Relaxed structures from a DFT study of the midpoint of the slip by 1/6[11-2] on (111) in a random fcc Al0.917Ag0.083 alloy

They can include metastable forms and reference structures, such as a clean host or a free molecule. Learned potentials proposed many of the starting structures, and made any amorphous part.

The alloy (Ag6Al66), relaxed in r2SCAN with the slip held at 50% of its length:
72
Lattice="8.5028 -4.9091 0 0 9.8181 0 -0.7086 0.4091 13.9931" pbc="T T T"
Al 6.375 -3.679 1.291
Al 2.137 -1.21 1.283
Al 4.953 -1.224 1.291
Al 7.785 -1.216 1.295
Al 3.533 1.248 1.292
Al 6.36 1.224 1.293
Al 0.7 1.26 1.303
Al 2.136 3.705 1.294
Al 4.973 3.694 1.305
Ag 7.843 3.654 1.296
Al 0.723 6.133 1.276
Al 3.555 6.146 1.301
Al 4.953 -2.857 3.619
Al 7.795 -2.837 3.616
Al 0.718 -0.402 3.626
Al 3.531 -0.411 3.611
Al 6.371 -0.385 3.61
Al 2.11 2.045 3.607
Al 4.95 2.038 3.604
Al 7.794 2.047 3.626
Al 0.701 4.519 3.608
Al 3.536 4.511 3.604
Al 2.132 6.954 3.597
Ag 6.382 4.515 3.674
Al 7.801 -4.493 5.939
Al 6.369 -2.047 5.933
Al 2.124 0.402 5.936
Al 4.961 0.41 5.933
Al 7.792 0.398 5.934
Al 6.377 2.843 5.941
Al 0.689 2.855 5.932
Ag 3.529 2.867 5.947
Al 2.119 5.327 5.931
Al 4.942 5.33 5.949
Al 0.721 7.766 5.917
Al 3.533 7.768 5.931
Al 7.785 -1.241 8.237
Ag 7.782 3.665 8.238
Al 0.711 6.128 8.24
Al 6.369 6.131 8.247
Al 4.955 -1.238 8.251
Al 0.706 1.223 8.255
Al 3.537 1.212 8.268
Al 6.363 1.204 8.252
Al 2.121 3.675 8.255
Al 4.95 3.678 8.259
Al 3.545 6.134 8.252
Al 2.126 8.582 8.259
Ag 0.703 4.499 10.549
Al 7.797 -2.874 10.572
Al 0.711 -0.406 10.563
Al 3.547 -0.416 10.573
Al 6.376 -0.411 10.571
Al 2.132 2.027 10.575
Al 4.955 2.04 10.569
Al 7.776 2.041 10.56
Al 3.552 4.497 10.569
Al 6.367 4.506 10.589
Al 2.143 6.944 10.554
Al 4.963 6.942 10.569
Ag 0.688 7.801 12.848
Al 7.797 -4.481 12.893
Al 6.381 -2.066 12.89
Al 2.163 0.423 12.883
Al 4.987 0.405 12.894
Al 7.795 0.387 12.901
Al 0.736 2.852 12.906
Al 3.567 2.873 12.897
Al 6.37 2.863 12.889
Al 2.14 5.323 12.907
Al 4.956 5.321 12.893
Al 3.549 7.765 12.887

The alloy (Ag6Al66), relaxed in r2SCAN with the slip held at 50% of its length:
72
Lattice="8.5028 -4.9091 0 0 9.8181 0 0 -0.8182 14.0074" pbc="T T T"
Al 7.095 -4.065 1.179
Al 2.844 -1.628 1.192
Al 5.672 -1.626 1.191
Al 1.42 0.834 1.204
Al 4.246 0.823 1.204
Al 7.087 0.802 1.197
Al 0.009 3.279 1.195
Al 2.833 3.282 1.192
Al 5.684 3.279 1.215
Al 1.414 5.728 1.212
Al 4.264 5.737 1.209
Ag 0.002 8.198 1.176
Al 4.249 -1.642 3.59
Al 7.086 -1.625 3.596
Al 0.005 0.849 3.602
Al 2.833 0.824 3.596
Al 5.671 0.799 3.577
Al 8.496 0.822 3.618
Al 1.406 3.288 3.598
Al 4.23 3.285 3.581
Al 2.834 5.738 3.594
Al 5.676 5.739 3.584
Al 1.421 8.199 3.59
Ag 7.065 3.281 3.678
Al 7.083 -3.268 5.922
Al 2.83 -0.827 5.914
Al 5.673 -0.823 5.918
Al 8.499 -0.829 5.923
Al 1.4 1.629 5.928
Ag 4.244 1.635 5.944
Al 7.084 1.614 5.935
Al 2.823 4.101 5.921
Al 5.647 4.106 5.937
Al 1.425 6.543 5.912
Al 4.247 6.54 5.915
Al 0.003 9.005 5.924
Al 5.664 -2.464 8.24
Al 8.492 -2.47 8.226
Al 1.415 -0.011 8.242
Al 7.07 -0.023 8.242
Al 2.831 2.448 8.244
Al 1.417 4.899 8.229
Al 4.25 4.913 8.243
Al 7.079 4.904 8.238
Al 2.835 7.357 8.245
Al 4.248 -0.015 8.255
Ag 8.493 2.435 8.251
Al 5.658 2.453 8.251
Ag 1.422 3.264 10.548
Al 2.856 5.719 10.543
Al 8.497 -4.097 10.558
Al 4.253 -1.64 10.564
Al 7.081 -1.635 10.559
Al 2.836 0.796 10.558
Al 5.663 0.812 10.562
Al 8.485 0.808 10.555
Al 4.263 3.269 10.568
Al 7.078 3.279 10.58
Al 5.671 5.719 10.563
Al 1.42 8.188 10.565
Ag 1.438 6.535 12.826
Al 7.088 -3.278 12.878
Al 2.851 -0.793 12.885
Al 5.685 -0.813 12.88
Al 8.496 -0.84 12.894
Al 1.419 1.627 12.884
Al 4.276 1.639 12.892
Al 7.097 1.634 12.883
Al 2.849 4.089 12.902
Al 5.664 4.102 12.891
Al 4.259 6.547 12.881
Al 0.006 9.015 12.87

The alloy (Ag6Al66), relaxed in r2SCAN with the slip held at 50% of its length:
72
Lattice="8.5028 -4.9091 0 0 9.8181 0 0.7086 0.4091 13.9994" pbc="T T T"
Al 5.667 -1.63 1.193
Al 8.508 -1.634 1.195
Al 1.431 0.835 1.189
Al 4.254 0.829 1.181
Al 7.078 0.811 1.2
Al 2.844 3.284 1.176
Al 5.674 3.272 1.193
Ag 8.519 3.29 1.173
Al 1.415 5.734 1.177
Al 4.254 5.738 1.195
Al 7.093 5.735 1.185
Al 2.84 8.198 1.19
Al 8.506 -3.255 3.523
Al 4.245 -0.808 3.512
Al 7.093 -0.789 3.525
Al 2.817 1.629 3.489
Al 5.649 1.621 3.52
Al 8.519 1.645 3.495
Al 1.422 4.104 3.505
Al 4.237 4.093 3.507
Ag 7.043 4.091 3.537
Al 2.853 6.553 3.504
Al 5.675 6.57 3.502
Al 1.415 9.011 3.53
Al 4.94 -2.054 5.899
Al 7.789 -2.058 5.909
Al 0.715 0.412 5.919
Al 3.544 0.416 5.894
Al 6.366 0.385 5.926
Al 7.802 2.849 5.898
Al 2.119 2.853 5.895
Ag 4.98 2.883 5.935
Al 0.693 5.303 5.899
Al 3.517 5.328 5.916
Al 6.372 5.334 5.914
Al 2.121 7.776 5.896
Al 7.793 -3.688 8.233
Al 3.539 -1.231 8.222
Al 6.374 -1.238 8.227
Al 2.123 1.221 8.221
Al 4.949 1.213 8.25
Al 7.78 1.205 8.226
Al 0.706 3.671 8.209
Al 3.537 3.676 8.233
Al 6.368 3.679 8.241
Al 2.128 6.127 8.228
Al 4.965 6.137 8.221
Ag 0.686 8.564 8.271
Al 2.131 -0.405 10.542
Al 4.969 -0.408 10.546
Al 7.794 -0.41 10.542
Al 0.705 2.037 10.543
Al 3.545 2.025 10.548
Al 6.372 2.04 10.545
Al 4.968 4.498 10.545
Al 3.566 6.948 10.523
Al 6.377 -2.875 10.551
Ag 2.129 4.497 10.556
Al 7.781 4.502 10.58
Al 0.686 6.94 10.556
Ag 2.152 7.767 12.799
Al 7.793 -2.058 12.872
Al 4.966 -2.042 12.874
Al 0.717 0.423 12.853
Al 3.562 0.432 12.866
Al 6.394 0.418 12.868
Al 2.128 2.855 12.879
Al 4.983 2.865 12.865
Al 7.807 2.862 12.875
Al 0.695 5.302 12.889
Al 3.559 5.318 12.882
Al 6.372 5.325 12.884

The alloy (Ag6Al66), relaxed in r2SCAN with the slip held at 50% of its length:
72
Lattice="8.5028 -4.9091 0 0 9.8181 0 -0.7086 0.4091 14.0002" pbc="T T T"
Al 7.095 -4.078 1.172
Al 2.84 -1.622 1.183
Al 5.673 -1.629 1.176
Al 1.425 0.831 1.177
Al 4.256 0.829 1.181
Al 7.083 0.809 1.178
Al 0.007 3.276 1.182
Al 2.841 3.285 1.178
Al 5.677 3.277 1.179
Al 1.417 5.736 1.176
Al 4.262 5.744 1.173
Ag -0.005 8.185 1.172
Al 5.664 -3.257 3.49
Al 1.418 -0.813 3.498
Al 4.243 -0.821 3.497
Al 7.09 -0.801 3.504
Al 2.824 1.625 3.484
Al 5.671 1.624 3.482
Al 0.015 1.656 3.513
Al 1.407 4.108 3.495
Al 4.238 4.103 3.47
Ag 7.069 4.125 3.542
Al 2.84 6.545 3.484
Al -0.01 6.553 3.501
Al 4.248 -2.452 5.802
Al 7.084 -2.45 5.826
Al 2.819 -0.023 5.814
Al 5.674 0.007 5.832
Al 1.408 2.449 5.831
Ag 4.238 2.442 5.77
Al 0.003 4.914 5.833
Al 2.826 4.908 5.806
Al 5.633 4.935 5.818
Al 1.434 7.349 5.791
Al 7.09 2.449 5.852
Al -0.003 9.808 5.854
Al 4.951 -1.244 8.208
Al 7.767 -1.233 8.211
Al 0.705 1.242 8.227
Al 3.531 1.229 8.206
Al 6.365 1.198 8.243
Al 2.114 3.694 8.221
Al 4.953 3.664 8.198
Al 0.708 6.132 8.211
Al 3.545 6.126 8.19
Al 6.376 6.117 8.208
Al 2.126 8.578 8.209
Ag 7.806 3.65 8.273
Al 7.783 -2.872 10.536
Al 0.717 -0.398 10.542
Al 3.544 -0.409 10.521
Al 6.372 -0.41 10.54
Al 2.131 2.031 10.541
Al 4.956 2.043 10.53
Al 3.557 4.501 10.538
Al 2.148 6.943 10.516
Al 4.954 6.943 10.528
Al 7.79 2.031 10.552
Ag 0.706 4.486 10.564
Al 6.365 4.501 10.552
Al 7.795 -4.492 12.848
Al 3.55 -2.041 12.849
Al 6.386 2.861 12.849
Ag 0.737 7.78 12.818
Al 6.377 -2.059 12.856
Al 2.146 0.431 12.855
Al 4.977 0.417 12.852
Al 7.786 0.391 12.881
Al 0.711 2.846 12.87
Al 3.568 2.868 12.864
Al 2.14 5.319 12.875
Al 4.953 5.328 12.862

The alloy (Ag6Al66), relaxed in r2SCAN with the slip held at 50% of its length:
72
Lattice="8.5028 -4.9091 0 0 9.8181 0 0 -0.8182 14.0077" pbc="T T T"
Al 7.099 -4.082 1.157
Al 2.839 -1.621 1.165
Al 5.669 -1.635 1.157
Al 1.426 0.835 1.168
Al 4.249 0.829 1.158
Al 7.079 0.807 1.161
Al 0.01 3.279 1.166
Al 2.845 3.29 1.166
Al 5.677 3.279 1.164
Al 1.417 5.738 1.16
Al 4.261 5.742 1.16
Ag 0 8.182 1.181
Al 5.671 -3.263 3.482
Al 1.42 -0.81 3.49
Al 4.239 -0.824 3.483
Al 7.083 -0.801 3.491
Al 2.82 1.637 3.476
Al 5.658 1.617 3.463
Al 8.496 1.639 3.488
Al 0.011 1.673 3.489
Al 1.411 4.11 3.484
Al 4.246 4.098 3.477
Ag 7.066 4.121 3.526
Al 2.85 6.54 3.473
Al 8.501 -4.893 5.787
Al 4.249 -2.461 5.799
Al 7.087 -2.446 5.816
Al 2.827 -0.01 5.801
Al 5.673 0 5.816
Al 8.5 -0.006 5.807
Ag 4.245 2.438 5.811
Al 7.078 2.435 5.789
Al 1.398 2.451 5.819
Al 2.827 4.911 5.806
Al 5.649 4.928 5.826
Al 1.427 7.351 5.773
Ag 8.476 3.252 8.042
Al 7.089 -4.098 8.133
Al 2.85 -1.646 8.098
Al 5.675 -1.646 8.133
Al 1.404 0.786 8.125
Al 7.081 0.798 8.143
Al 0.005 3.263 8.142
Al 5.648 3.274 8.126
Al 1.413 5.734 8.117
Al 4.252 5.729 8.133
Al 4.24 0.798 8.161
Al 2.816 3.274 8.155
Al 4.246 -1.637 10.506
Al 7.069 -1.64 10.541
Al 0.002 0.824 10.537
Al 2.826 0.806 10.527
Al 5.675 0.815 10.537
Al 8.499 0.79 10.527
Al 4.268 3.267 10.529
Al 7.097 3.276 10.519
Al 2.839 5.719 10.492
Al 5.677 5.73 10.529
Al 1.405 8.192 10.474
Ag 1.418 3.249 10.593
Al 2.846 -0.801 12.836
Al 5.679 -0.817 12.846
Al 4.256 6.546 12.838
Ag 1.442 6.561 12.811
Al 0.01 9.011 12.84
Al 7.087 -3.283 12.855
Al 8.49 -0.831 12.874
Al 1.423 1.621 12.881
Al 4.272 1.635 12.851
Al 7.101 1.635 12.852
Al 2.849 4.093 12.87
Al 5.672 4.095 12.85

The alloy (Ag6Al66), relaxed in r2SCAN with the slip held at 50% of its length:
72
Lattice="8.5028 -4.9091 0 0 9.8181 0 0.7086 0.4091 14.0002" pbc="T T T"
Al 8.514 -1.625 1.134
Al 1.431 0.843 1.142
Al 7.08 0.809 1.138
Al 5.669 -1.627 1.161
Al 4.252 0.827 1.152
Al 2.841 3.284 1.16
Al 5.674 3.273 1.164
Ag 8.494 3.266 1.18
Al 1.418 5.733 1.161
Al 4.266 5.744 1.158
Al 7.095 5.734 1.167
Al 2.842 8.201 1.164
Al 8.515 -3.242 3.468
Al 4.244 -0.82 3.479
Al 7.082 -0.801 3.469
Al 2.824 1.631 3.463
Al 5.659 1.619 3.455
Al 8.491 1.64 3.484
Al 1.406 4.109 3.478
Al 4.245 4.1 3.46
Ag 7.078 4.117 3.544
Al 2.842 6.547 3.462
Al 5.665 6.553 3.481
Al 1.424 9.013 3.472
Al 7.077 -2.454 5.791
Al 2.831 -0.012 5.8
Al 5.674 -0.002 5.793
Al 8.501 -0.006 5.797
Al 1.396 2.446 5.805
Ag 4.232 2.443 5.782
Al 7.085 2.439 5.798
Al 2.829 4.917 5.796
Al 5.648 4.921 5.821
Al 8.511 4.924 5.79
Al 1.432 7.361 5.766
Al 4.244 7.359 5.8
Al 8.484 -1.657 8.095
Al 5.664 -1.649 8.108
Al 1.413 0.806 8.121
Al 4.25 0.808 8.114
Al 7.073 0.799 8.114
Al 2.831 3.265 8.108
Al 5.659 3.27 8.124
Ag 8.51 3.266 8.077
Al 1.414 5.717 8.094
Al 4.245 5.727 8.133
Al 7.073 5.719 8.115
Al 2.836 8.173 8.133
Al 4.275 -0.817 10.413
Al 7.085 -0.824 10.436
Al 2.851 1.613 10.409
Al 5.662 1.633 10.427
Al 8.474 1.638 10.405
Ag 1.409 4.084 10.377
Al 5.669 6.538 10.447
Al 8.501 -3.275 10.452
Al 4.259 4.087 10.456
Al 7.081 4.095 10.45
Al 2.833 6.531 10.461
Al 1.425 8.997 10.467
Al 4.968 -2.026 12.836
Al 3.555 0.424 12.807
Al 6.389 0.414 12.822
Al 2.13 2.858 12.805
Al 4.976 2.862 12.834
Al 7.803 2.856 12.807
Al 0.715 5.303 12.799
Ag 2.155 7.77 12.845
Al 7.784 -2.059 12.854
Al 0.703 0.419 12.852
Al 3.573 5.319 12.871
Al 6.376 5.325 12.852
